Relaxed surfaces of Cu2PtAu5 (P4/mmm)

Miller indices refer to the conventional cell with roughly a = 4.0 Å, c = 8.1 Å. A slab's termination, or an adsorbate's site, needn't be the most stable one. Unless it was free, the lattice is the bulk crystal's, which may come from another functional.

A (112) slab (25 Au, 10 Cu and 5 Pt atoms), relaxed in r2SCAN:
40
Lattice="5.6138 0 0 0 9.7924 0 0 0 23.4509" pbc="T T F"
Au 1.415 0.87 7.047
Au 4.199 0.87 7.047
Au 2.807 3.301 7.096
Au 1.387 5.837 7.087
Au 4.227 5.837 7.087
Pt 0 8.221 7.219
Cu 0 3.361 7.253
Cu 2.807 8.217 7.263
Au 0 1.727 9.427
Cu 2.807 1.713 9.391
Au 1.407 4.211 9.434
Au 4.207 4.211 9.434
Cu 0 6.615 9.414
Pt 2.807 6.619 9.432
Au 1.403 9.069 9.446
Au 4.211 9.069 9.446
Cu 0 0.069 11.725
Au 2.807 0.069 11.725
Au 1.407 2.552 11.732
Au 4.207 2.552 11.732
Pt 0 4.965 11.725
Cu 2.807 4.965 11.725
Au 1.407 7.378 11.719
Au 4.207 7.378 11.719
Au 1.403 0.861 14.005
Au 4.211 0.861 14.005
Cu 0 3.315 14.037
Pt 2.807 3.311 14.019
Au 1.407 5.719 14.017
Au 4.207 5.719 14.017
Au 0 8.203 14.024
Cu 2.807 8.217 14.06
Pt 0 1.709 16.232
Cu 2.807 1.713 16.188
Cu 0 6.569 16.198
Au 1.387 4.093 16.364
Au 4.227 4.093 16.364
Au 2.807 6.629 16.355
Au 1.415 9.06 16.404
Au 4.199 9.06 16.404

A (113) slab (60 Au, 24 Cu and 12 Pt atoms), relaxed in r2SCAN:
96
Lattice="5.6138 0 0 0 23.2624 0 0 0 25.8376" pbc="T T F"
Au 2.807 2.985 7.275
Cu 0 3.21 7.401
Au 1.396 5.453 7.651
Au 4.218 5.453 7.651
Au 1.406 17.262 7.853
Au 4.207 17.262 7.853
Cu 0 19.536 8.128
Pt 2.807 19.566 8.079
Pt 0 7.697 8.254
Cu 2.807 7.683 8.295
Au 1.38 21.852 8.402
Au 4.234 21.852 8.402
Au 1.418 10.052 8.47
Au 4.196 10.052 8.47
Au 0 0.944 8.763
Au 2.807 12.385 8.947
Cu 2.807 0.861 8.966
Cu 0 12.401 9.106
Au 1.39 14.782 9.376
Au 4.224 14.782 9.376
Au 1.399 3.283 9.643
Au 4.215 3.283 9.643
Cu 0 5.636 10.104
Pt 2.807 5.642 10.125
Cu 2.807 17.08 10.123
Pt 0 17.059 10.179
Au 1.404 19.55 10.446
Au 4.21 19.55 10.446
Au 1.405 8.018 10.614
Au 4.208 8.018 10.614
Cu 0 22.019 10.832
Au 0 10.422 10.94
Cu 2.807 10.411 10.92
Au 2.807 21.98 10.885
Au 1.394 1.122 11.402
Au 4.22 1.122 11.402
Au 1.402 12.839 11.452
Au 4.212 12.839 11.452
Pt 2.807 15.163 11.934
Pt 0 3.492 12.028
Cu 2.807 3.517 12.011
Cu 0 15.13 11.99
Au 1.401 5.881 12.509
Au 4.213 5.881 12.509
Au 1.404 17.522 12.496
Au 4.21 17.522 12.496
Cu 2.807 19.935 12.84
Au 0 19.953 12.82
Cu 0 8.301 12.998
Au 2.807 8.282 13.017
Au 1.403 10.713 13.342
Au 4.211 10.713 13.342
Au 1.406 22.355 13.329
Au 4.208 22.355 13.329
Cu 0 1.456 13.827
Pt 2.807 1.482 13.809
Cu 2.807 13.106 13.848
Pt 0 13.073 13.903
Au 1.413 3.851 14.436
Au 4.201 3.851 14.436
Au 1.405 15.396 14.385
Au 4.209 15.396 14.385
Cu 0 17.825 14.918
Au 2.807 17.814 14.898
Cu 2.807 6.217 15.005
Au 0 6.256 14.953
Au 1.402 20.217 15.224
Au 4.212 20.217 15.224
Au 1.403 8.686 15.392
Au 4.211 8.686 15.392
Cu 0 11.155 15.714
Pt 2.807 11.177 15.659
Pt 0 22.594 15.713
Cu 2.807 22.599 15.734
Au 1.408 1.691 16.194
Au 4.206 1.691 16.194
Au 1.417 13.454 16.461
Au 4.197 13.454 16.461
Cu 2.807 15.834 16.732
Cu 0 4.112 16.872
Au 0 15.851 16.891
Au 2.807 4.03 17.075
Au 1.427 6.384 17.436
Au 4.187 6.384 17.436
Au 1.389 18.183 17.367
Au 4.225 18.183 17.367
Cu 0 20.553 17.542
Pt 2.807 20.539 17.584
Cu 2.807 8.7 17.709
Pt 0 8.67 17.759
Au 1.4 10.974 17.985
Au 4.213 10.974 17.985
Au 1.411 22.782 18.186
Au 4.203 22.782 18.186
Cu 2.807 1.763 18.437
Au 0 1.989 18.563

A (001) slab (10 Au, 4 Cu and 2 Pt atoms), relaxed in r2SCAN with the first 8 atoms held:
16
Lattice="3.9695 0 0 0 3.9695 0 0 0 28.2337" pbc="T T F"
Au 1.985 0 11.067
Au 0 1.985 11.067
Cu 0 0 13.1
Au 1.985 1.985 13.1
Au 1.985 0 15.133
Au 0 1.985 15.133
Cu 0 0 17.112
Pt 1.985 1.985 17.112
Au 1.985 0 7.155
Au 0 1.985 7.155
Cu 0 0 9.078
Pt 1.985 1.985 9.098
Au 1.985 0 19.093
Au 0 1.985 19.093
Cu 0 0 20.953
Au 1.985 1.985 21.142

A (111) slab (40 Au, 16 Cu and 8 Pt atoms), relaxed in r2SCAN:
64
Lattice="5.6138 0 0 0 17.0006 0 0 0 24.8178" pbc="T T F"
Cu 0 3.515 7.446
Au 2.807 3.562 7.363
Au 1.407 1.239 7.661
Au 4.207 1.239 7.661
Au 1.361 9.894 7.784
Au 4.253 9.894 7.784
Pt 0 16.075 8.537
Cu 0 7.699 8.56
Pt 2.807 7.661 8.563
Cu 2.807 16.083 8.575
Au 1.38 5.366 8.875
Au 4.233 5.366 8.875
Au 1.39 13.813 9.001
Au 4.224 13.813 9.001
Cu 0 11.498 9.566
Au 2.807 11.477 9.624
Au 0 2.91 9.897
Cu 2.807 2.92 9.884
Au 1.404 0.517 10.445
Au 4.21 0.517 10.445
Au 1.409 9.103 10.485
Au 4.205 9.103 10.485
Pt 0 6.689 10.989
Cu 2.807 6.671 11.024
Cu 0 15.154 11.095
Pt 2.807 15.161 11.125
Au 1.416 4.437 11.748
Au 4.198 4.437 11.748
Au 1.398 12.819 11.694
Au 4.215 12.819 11.694
Cu 0 1.887 12.427
Au 2.807 1.937 12.381
Au 0 10.429 12.437
Cu 2.807 10.479 12.391
Au 1.391 7.93 13.069
Au 4.223 7.93 13.069
Au 1.409 16.548 13.124
Au 4.205 16.548 13.124
Pt 0 14.206 13.693
Cu 2.807 14.213 13.722
Cu 0 5.695 13.794
Pt 2.807 5.678 13.829
Au 1.398 3.263 14.333
Au 4.216 3.263 14.333
Au 1.403 11.849 14.372
Au 4.211 11.849 14.372
Cu 0 9.446 14.934
Au 2.807 9.456 14.921
Au 0 0.889 15.194
Cu 2.807 0.868 15.252
Au 1.417 15.554 15.817
Au 4.197 15.554 15.817
Au 1.427 7 15.943
Au 4.187 7 15.943
Cu 0 13.284 16.242
Pt 0 4.705 16.255
Cu 2.807 4.667 16.258
Pt 2.807 13.292 16.281
Au 1.446 2.473 17.034
Au 4.168 2.473 17.034
Au 1.4 11.127 17.157
Au 4.214 11.127 17.157
Cu 2.807 8.851 17.372
Au 0 8.804 17.455
